Relaxed crystal structures

Mn4AsCl5 (Cmmm), relaxed in r2SCAN+U:
{"group": "Cmmm", "cell": {"a": 5.289, "b": 15.946, "c": 5.208}, "sites": [["As", "2a", 0, 0, 0], ["Mn", "2b", 0.5, 0, 0], ["Mn", "2d", 0, 0, 0.5], ["Mn", "4i", 0, 0.163, 0], ["Cl", "2c", 0.5, 0, 0.5], ["Cl", "4i", 0, 0.3237, 0], ["Cl", "4j", 0, 0.1628, 0.5]]}

MnTi2Cl6 (P-31m), relaxed in r2SCAN+U:
{"group": "P-31m", "cell": {"a": 6.472, "c": 6.053}, "sites": [["Mn", "1a", 0, 0, 0], ["Ti", "2c", "1/3", "2/3", 0], ["Cl", "6k", 0.3311, 0, 0.2287]]}

MnTi2Cl6 (P-31m), relaxed in r2SCANh:
{"group": "P-31m", "cell": {"a": 6.402, "c": 6.076}, "sites": [["Mn", "1a", 0, 0, 0], ["Ti", "2c", "1/3", "2/3", 0], ["Cl", "6k", 0.3334, 0, 0.2282]]}

MnInCl3 (Pm-3m), relaxed in r2SCAN+U:
{"group": "Pm-3m", "cell": {"a": 5.026}, "sites": [["In", "1a", 0, 0, 0], ["Mn", "1b", 0.5, 0.5, 0.5], ["Cl", "3c", 0, 0.5, 0.5]]}

AgMnCl3 (Pm-3m), relaxed in r2SCAN+U:
{"group": "Pm-3m", "cell": {"a": 4.926}, "sites": [["Ag", "1a", 0, 0, 0], ["Mn", "1b", 0.5, 0.5, 0.5], ["Cl", "3c", 0, 0.5, 0.5]]}

RbMn2Cl5 (P6/mmm), relaxed in r2SCAN+U:
{"group": "P6/mmm", "cell": {"a": 8.319, "c": 5.025}, "sites": [["Rb", "1a", 0, 0, 0], ["Mn", "2c", "1/3", "2/3", 0], ["Cl", "3f", 0.5, 0, 0], ["Cl", "2d", "1/3", "2/3", 0.5]]}

Rb3Mn2Cl7 (I4/mmm), relaxed in r2SCAN+U:
{"group": "I4/mmm", "cell": {"a": 5.074, "c": 26.25}, "sites": [["Rb", "2b", 0, 0, 0.5], ["Rb", "4e", 0, 0, 0.3184], ["Mn", "4e", 0, 0, 0.0982], ["Cl", "2a", 0, 0, 0], ["Cl", "8g", 0, 0.5, 0.0949], ["Cl", "4e", 0, 0, 0.1934]]}
